Relaxed structures from a DFT study of Al(C2H5)3Cl adsorbed on Al/Co-terminated CoAl(110)

They can include metastable forms and reference structures, such as a clean host or a free molecule. Learned potentials proposed many of the starting structures, and made any amorphous part.

A slab (Al33C6ClCo32H15), relaxed in rev-vdW-DF2 with the first 32 atoms held:
87
Lattice="9.8332 0 0 -3.2777 9.2708 0 0 0 25" pbc="T T F"
Al 0 0 6
Co 2.458 0 6
Al 4.917 0 6
Co 7.375 0 6
Co -0.819 2.318 6
Al 1.639 2.318 6
Co 4.097 2.318 6
Al 6.555 2.318 6
Al -1.639 4.635 6
Co 0.819 4.635 6
Al 3.278 4.635 6
Co 5.736 4.635 6
Co -2.458 6.953 6
Al 0 6.953 6
Co 2.458 6.953 6
Al 4.917 6.953 6
Co 0.819 1.159 8.007
Al 3.278 1.159 8.007
Co 5.736 1.159 8.007
Al 8.194 1.159 8.007
Al 0 3.477 8.007
Co 2.458 3.477 8.007
Al 4.917 3.477 8.007
Co 7.375 3.477 8.007
Co -0.819 5.794 8.007
Al 1.639 5.794 8.007
Co 4.097 5.794 8.007
Al 6.555 5.794 8.007
Al -1.639 8.112 8.007
Co 0.819 8.112 8.007
Al 3.278 8.112 8.007
Co 5.736 8.112 8.007
Co 2.447 0.008 10.001
Al 4.914 0 10.012
Co -0.802 2.312 10
Al 1.644 2.322 10.032
Co 4.103 2.318 9.991
Al 6.556 2.319 10.017
Al -1.636 4.637 10.01
Co 0.824 4.638 9.99
Al 3.278 4.633 10.008
Co 5.736 4.634 9.99
Co 2.456 6.948 9.988
Al -0.003 6.951 10.011
Al 4.913 6.951 10.038
Co 7.354 6.963 10.005
Co 4.103 9.261 10.005
Al 6.555 9.269 10.062
Co 2.481 3.499 11.941
Co 7.391 3.482 11.936
Co -0.823 5.796 11.934
Co 4.077 5.759 11.932
Co 0.81 8.107 11.93
Co 5.743 1.146 11.951
Co 0.836 1.178 12.034
Al 3.297 1.165 12.085
Al 8.186 1.178 12.052
Al 0.011 3.507 12.1
Al 4.931 3.471 12.132
Al 6.567 5.764 12.103
Al -1.624 8.091 12.086
Al 3.238 8.095 12.083
Co 5.714 8.083 12.057
Al 1.625 5.797 12.153
H 0.602 0.724 13.721
H 6 0.915 14.258
Cl 5.333 7.952 14.351
H 7.783 2.64 14.563
H 3.168 0.819 14.727
C 0.971 1.176 14.72
H 1.053 2.273 14.662
C 2.235 0.508 15.236
H -1.099 8.68 15.156
C 6.158 1.384 15.26
C 7.583 1.926 15.39
H 5.387 2.169 15.357
Al 9.078 0.63 15.653
H 5.928 0.595 15.995
H 2.37 0.75 16.304
H 7.649 2.552 16.305
H 4.274 7.761 17.442
H 6.78 8.267 17.374
C 6.032 9.077 17.441
H -0.073 0.567 18.107
C 4.732 8.545 18.066
H 7.259 0.071 18.185
H 4.896 8.107 19.065

A slab (Al33C6ClCo32H15), relaxed in rev-vdW-DF2 with the first 32 atoms held:
87
Lattice="9.8332 0 0 -3.2777 9.2708 0 0 0 25" pbc="T T F"
Al 0 0 6
Co 2.458 0 6
Al 4.917 0 6
Co 7.375 0 6
Co -0.819 2.318 6
Al 1.639 2.318 6
Co 4.097 2.318 6
Al 6.555 2.318 6
Al -1.639 4.635 6
Co 0.819 4.635 6
Al 3.278 4.635 6
Co 5.736 4.635 6
Co -2.458 6.953 6
Al 0 6.953 6
Co 2.458 6.953 6
Al 4.917 6.953 6
Co 0.819 1.159 8.007
Al 3.278 1.159 8.007
Co 5.736 1.159 8.007
Al 8.194 1.159 8.007
Al 0 3.477 8.007
Co 2.458 3.477 8.007
Al 4.917 3.477 8.007
Co 7.375 3.477 8.007
Co -0.819 5.794 8.007
Al 1.639 5.794 8.007
Co 4.097 5.794 8.007
Al 6.555 5.794 8.007
Al -1.639 8.112 8.007
Co 0.819 8.112 8.007
Al 3.278 8.112 8.007
Co 5.736 8.112 8.007
Al 0.001 0.001 10.038
Co 2.457 0.003 9.99
Al 4.915 0.001 10.01
Co -0.816 2.318 9.991
Al 1.64 2.318 10.011
Co 4.094 2.316 9.992
Al 6.555 2.318 10.009
Al -1.637 4.635 10.012
Co 0.82 4.631 9.991
Al 3.277 4.632 10.039
Co 5.723 4.643 10.001
Co 2.469 6.942 9.999
Al 0 6.953 10.008
Co 7.362 6.965 10.005
Co 4.114 9.263 10.002
Al 4.916 6.951 10.069
Co 0.841 1.186 11.934
Co 5.744 1.153 11.93
Co 2.442 3.448 11.948
Co 7.373 3.476 11.933
Co -0.819 5.8 11.931
Co 0.828 8.106 11.931
Al 3.294 1.145 12.142
Al 8.183 1.192 12.097
Al 4.928 3.445 12.092
Al -0.012 3.486 12.143
Al 1.615 5.792 12.091
Co 4.088 5.761 12.053
Al 6.579 5.777 12.079
Al -1.598 8.111 12.097
Al 3.26 8.126 12.066
Co 5.758 8.136 12.057
H 4.585 5.839 13.776
H 2.888 6.463 14.346
Cl 5.917 8.435 14.35
H 2.681 3.887 14.461
C 3.758 5.826 14.572
C 3.387 4.45 15.105
H 6.7 4.536 15.138
H -2.091 5.966 15.079
H 6.411 0.357 15.216
H 4.28 3.816 15.236
H 1.928 8.356 15.463
C 7.24 5.265 15.769
Al 4.813 6.993 15.895
C 2.625 9.028 15.992
H 2.904 4.542 16.094
H 8.038 4.701 16.282
H 5.282 0.457 16.578
C 6.302 5.998 16.74
C 3.626 8.254 16.862
H 6.887 6.694 17.368
H 4.264 8.963 17.42
H 5.862 5.272 17.45
H 3.082 7.683 17.638

A slab (Al33C6ClCo32H15), relaxed in rev-vdW-DF2 with the first 32 atoms held:
87
Lattice="9.8332 0 0 -3.2777 9.2708 0 0 0 25" pbc="T T F"
Al 0 0 6
Co 2.458 0 6
Al 4.917 0 6
Co 7.375 0 6
Co -0.819 2.318 6
Al 1.639 2.318 6
Co 4.097 2.318 6
Al 6.555 2.318 6
Al -1.639 4.635 6
Co 0.819 4.635 6
Al 3.278 4.635 6
Co 5.736 4.635 6
Co -2.458 6.953 6
Al 0 6.953 6
Co 2.458 6.953 6
Al 4.917 6.953 6
Co 0.819 1.159 8.007
Al 3.278 1.159 8.007
Co 5.736 1.159 8.007
Al 8.194 1.159 8.007
Al 0 3.477 8.007
Co 2.458 3.477 8.007
Al 4.917 3.477 8.007
Co 7.375 3.477 8.007
Co -0.819 5.794 8.007
Al 1.639 5.794 8.007
Co 4.097 5.794 8.007
Al 6.555 5.794 8.007
Al -1.639 8.112 8.007
Co 0.819 8.112 8.007
Al 3.278 8.112 8.007
Co 5.736 8.112 8.007
Al 4.918 0.003 10.038
Co 7.376 0.001 9.992
Al 1.639 2.32 10.007
Co 4.101 2.32 9.99
Al 6.557 2.319 10.009
Co 9.012 2.314 9.989
Co 0.808 4.643 10.001
Al 3.28 4.638 10.011
Co 5.736 4.631 9.991
Al 8.192 4.63 10.034
Co -2.445 6.939 10.004
Co 2.443 6.969 10.004
Al 4.917 6.951 10.011
Co -0.806 9.265 10.004
Al 6.555 9.27 10.014
Al 0.001 6.954 10.065
Co 0.832 1.159 11.932
Co 5.762 1.189 11.932
Co 7.359 3.449 11.94
Co 2.456 3.483 11.929
Co 4.096 5.797 11.933
Co 5.741 8.101 11.938
Co -0.832 5.77 12.041
Al 8.21 1.15 12.141
Al 3.273 1.199 12.09
Al 0 3.452 12.088
Al 1.664 5.784 12.081
Al 6.531 5.777 12.102
Al -1.658 8.12 12.069
Co 0.842 8.143 12.057
Al 3.314 8.111 12.101
Al 4.907 3.488 12.151
H -0.419 6.12 13.725
Cl 0.892 8.52 14.347
H 1.308 1.042 14.613
H -1.827 5.283 14.63
H 6.804 8.033 14.596
H 0.02 3.535 14.709
C -0.778 5.61 14.698
H 1.216 4.796 15.068
C 0.157 4.52 15.194
C 0.852 0.626 15.534
C -2.462 8.365 15.491
H -0.154 1.073 15.617
Al -0.733 7.397 15.688
H -0.009 4.353 16.272
H 6.771 7.986 16.343
H 1.452 1.006 16.378
H 2.266 7.77 16.898
H 1.879 6.058 17.104
C 1.672 7.064 17.499
C 0.175 7.403 17.453
H 0.006 8.402 17.897
H -0.387 6.705 18.103
H 2.074 7.093 18.526

A slab (Al33C6ClCo32H15), relaxed in rev-vdW-DF2 with the first 32 atoms held:
87
Lattice="9.8332 0 0 -3.2777 9.2708 0 0 0 25" pbc="T T F"
Al 0 0 6
Co 2.458 0 6
Al 4.917 0 6
Co 7.375 0 6
Co -0.819 2.318 6
Al 1.639 2.318 6
Co 4.097 2.318 6
Al 6.555 2.318 6
Al -1.639 4.635 6
Co 0.819 4.635 6
Al 3.278 4.635 6
Co 5.736 4.635 6
Co -2.458 6.953 6
Al 0 6.953 6
Co 2.458 6.953 6
Al 4.917 6.953 6
Co 0.819 1.159 8.007
Al 3.278 1.159 8.007
Co 5.736 1.159 8.007
Al 8.194 1.159 8.007
Al 0 3.477 8.007
Co 2.458 3.477 8.007
Al 4.917 3.477 8.007
Co 7.375 3.477 8.007
Co -0.819 5.794 8.007
Al 1.639 5.794 8.007
Co 4.097 5.794 8.007
Al 6.555 5.794 8.007
Al -1.639 8.112 8.007
Co 0.819 8.112 8.007
Al 3.278 8.112 8.007
Co 5.736 8.112 8.007
Co 7.372 0 9.993
Al 9.831 0 10.003
Co -0.812 2.318 9.991
Al 1.634 2.315 10.033
Co 4.088 2.316 9.993
Al 6.546 2.338 10.003
Co 0.812 4.631 9.987
Al 3.275 4.631 10
Co 5.729 4.645 9.989
Al 8.191 4.637 10.004
Co -2.455 6.956 9.998
Co 2.449 6.965 10.018
Al 4.925 6.959 10.028
Co -0.798 9.258 10.025
Al 0.018 6.949 10.052
Al 1.629 9.264 10.052
Co 5.708 1.222 11.921
Co 2.457 3.502 11.938
Co 7.361 3.526 11.937
Co 4.065 5.783 11.924
Co 0.73 1.137 11.972
Co -0.859 5.743 11.953
Al -1.572 8.044 12.001
Al 3.297 8.122 12.05
Co 5.728 8.204 11.99
Al 3.243 1.195 12.104
Al 8.103 1.247 12.053
Al -0.009 3.462 12.144
Al 4.914 3.502 12.143
Al 1.592 5.777 12.056
Al 6.515 5.815 12.121
Co 0.861 8.167 12.244
Cl -2.982 9.085 13.831
H 2.977 8.653 14.041
C 2.029 8.059 14.132
H 3.275 6.262 14.321
Al -0.253 8.493 14.462
H 1.601 2.344 14.804
C 2.417 6.741 14.831
H 1.601 6.005 14.851
H 1.64 8.758 14.915
H 4.013 1.59 14.963
H -0.623 6 15.049
C 3.205 0.99 15.427
H 6.881 6.819 15.471
C -0.765 6.941 15.61
C 2.01 1.902 15.727
H 2.726 6.929 15.874
H 1.189 1.359 16.22
C -2.168 6.952 16.234
H 3.631 0.644 16.394
H 2.294 2.738 16.389
H -0.012 6.925 16.423
H -2.384 7.897 16.758
H 7.539 6.138 16.966

A slab (Al33C6ClCo32H15), relaxed in rev-vdW-DF2 with the first 32 atoms held:
87
Lattice="9.8332 0 0 -3.2777 9.2708 0 0 0 25" pbc="T T F"
Al 0 0 6
Co 2.458 0 6
Al 4.917 0 6
Co 7.375 0 6
Co -0.819 2.318 6
Al 1.639 2.318 6
Co 4.097 2.318 6
Al 6.555 2.318 6
Al -1.639 4.635 6
Co 0.819 4.635 6
Al 3.278 4.635 6
Co 5.736 4.635 6
Co -2.458 6.953 6
Al 0 6.953 6
Co 2.458 6.953 6
Al 4.917 6.953 6
Co 0.819 1.159 8.007
Al 3.278 1.159 8.007
Co 5.736 1.159 8.007
Al 8.194 1.159 8.007
Al 0 3.477 8.007
Co 2.458 3.477 8.007
Al 4.917 3.477 8.007
Co 7.375 3.477 8.007
Co -0.819 5.794 8.007
Al 1.639 5.794 8.007
Co 4.097 5.794 8.007
Al 6.555 5.794 8.007
Al -1.639 8.112 8.007
Co 0.819 8.112 8.007
Al 3.278 8.112 8.007
Co 5.736 8.112 8.007
Al 0.001 0.002 10.037
Co 2.458 0.003 9.991
Al 4.915 0.001 10.012
Co -0.816 2.319 9.989
Al 1.64 2.318 10.011
Co 4.094 2.317 9.992
Al 6.555 2.321 10.009
Al -1.639 4.636 10.01
Co 0.818 4.63 9.991
Al 3.275 4.632 10.037
Co 5.722 4.644 10.001
Co 2.469 6.944 10
Al -0.001 6.952 10.01
Co 7.361 6.966 10.004
Co 4.112 9.264 10.003
Al 4.916 6.953 10.068
Co 0.839 1.187 11.934
Co 5.742 1.162 11.93
Co 2.441 3.449 11.946
Co 7.372 3.486 11.932
Co -0.829 5.795 11.931
Co 0.821 8.108 11.934
Co 4.072 5.768 12.045
Al 3.292 1.149 12.142
Al 8.182 1.199 12.093
Al -0.014 3.486 12.145
Al 4.927 3.456 12.099
Al 1.604 5.79 12.088
Al 6.572 5.783 12.084
Al -1.603 8.108 12.095
Al 3.255 8.128 12.073
Co 5.748 8.148 12.058
H 3.851 6.229 13.729
Cl 5.993 8.375 14.346
H 2.972 3.716 14.524
H 5.179 5.115 14.493
C 4.187 5.574 14.617
H 2.176 8.125 14.812
H 6.759 1.028 14.954
C 3.122 4.624 15.14
H 2.141 5.123 15.217
Al 4.434 7.264 15.746
C 2.778 8.362 15.716
C 6.22 0.615 15.825
H 5.251 1.143 15.876
H 3.396 4.279 16.152
H 7.44 6.492 16.391
H 2.154 7.998 16.556
H 6.796 0.903 16.719
H 6.477 5.058 16.779
C 6.76 6.06 17.143
C 5.527 6.951 17.368
H 5.835 7.927 17.785
H 7.347 5.912 18.064
H 4.871 6.501 18.137

A slab (Al33C6ClCo32H15), relaxed in rev-vdW-DF2 with the first 32 atoms held:
87
Lattice="9.8332 0 0 -3.2777 9.2708 0 0 0 25" pbc="T T F"
Al 0 0 6
Co 2.458 0 6
Al 4.917 0 6
Co 7.375 0 6
Co -0.819 2.318 6
Al 1.639 2.318 6
Co 4.097 2.318 6
Al 6.555 2.318 6
Al -1.639 4.635 6
Co 0.819 4.635 6
Al 3.278 4.635 6
Co 5.736 4.635 6
Co -2.458 6.953 6
Al 0 6.953 6
Co 2.458 6.953 6
Al 4.917 6.953 6
Co 0.819 1.159 8.007
Al 3.278 1.159 8.007
Co 5.736 1.159 8.007
Al 8.194 1.159 8.007
Al 0 3.477 8.007
Co 2.458 3.477 8.007
Al 4.917 3.477 8.007
Co 7.375 3.477 8.007
Co -0.819 5.794 8.007
Al 1.639 5.794 8.007
Co 4.097 5.794 8.007
Al 6.555 5.794 8.007
Al -1.639 8.112 8.007
Co 0.819 8.112 8.007
Al 3.278 8.112 8.007
Co 5.736 8.112 8.007
Co -0.799 2.301 9.998
Al 1.646 2.312 10.019
Co 4.091 2.334 9.981
Al 6.564 2.326 9.993
Al -1.635 4.633 10.002
Co 0.841 4.62 9.995
Al 3.288 4.648 10.036
Co 5.72 4.662 10.009
Al -0.005 6.942 9.994
Co 2.481 6.95 10.021
Co 7.345 6.96 10.009
Co -0.836 9.27 9.982
Al 1.641 9.269 9.989
Co 4.106 9.253 10.02
Al 6.547 9.258 10.035
Al 4.911 6.958 10.113
Co 5.746 1.163 11.891
Co 7.404 3.477 11.927
Co -0.81 5.767 11.926
Co 0.819 8.1 11.893
Co 0.852 1.13 11.972
Al 3.333 1.12 12.013
Co 2.49 3.461 11.974
Al 8.157 1.185 12.07
Al 4.998 3.443 12.057
Al -0.011 3.483 12.074
Al 1.599 5.817 12.059
Al 6.583 5.779 12.101
Al -1.581 8.044 12.064
Co 4.05 5.697 12.195
Al 3.24 8.138 12.17
Co 5.809 8.198 12.18
H 1.126 1.393 13.697
H 2.274 3.184 13.695
C 5.914 9.259 14.038
C 3.17 5.232 14.093
Al 4.913 6.943 14.103
H 8.403 0.768 14.173
H 2.199 5.751 14.242
C 0.688 0.633 14.428
C 2.944 3.759 14.422
H 3.871 3.188 14.561
H -1.802 9.165 14.636
Cl 3.08 8.244 14.765
H 5.667 8.653 14.937
H 6.465 4.286 15.039
H 3.699 5.603 15.006
H 0.568 1.27 15.326
H 2.34 3.651 15.346
H 7.041 6.757 15.448
C 6.03 6.353 15.65
C 6.139 4.848 15.93
H 5.178 4.419 16.256
H 5.675 6.877 16.557
H 6.868 4.634 16.729
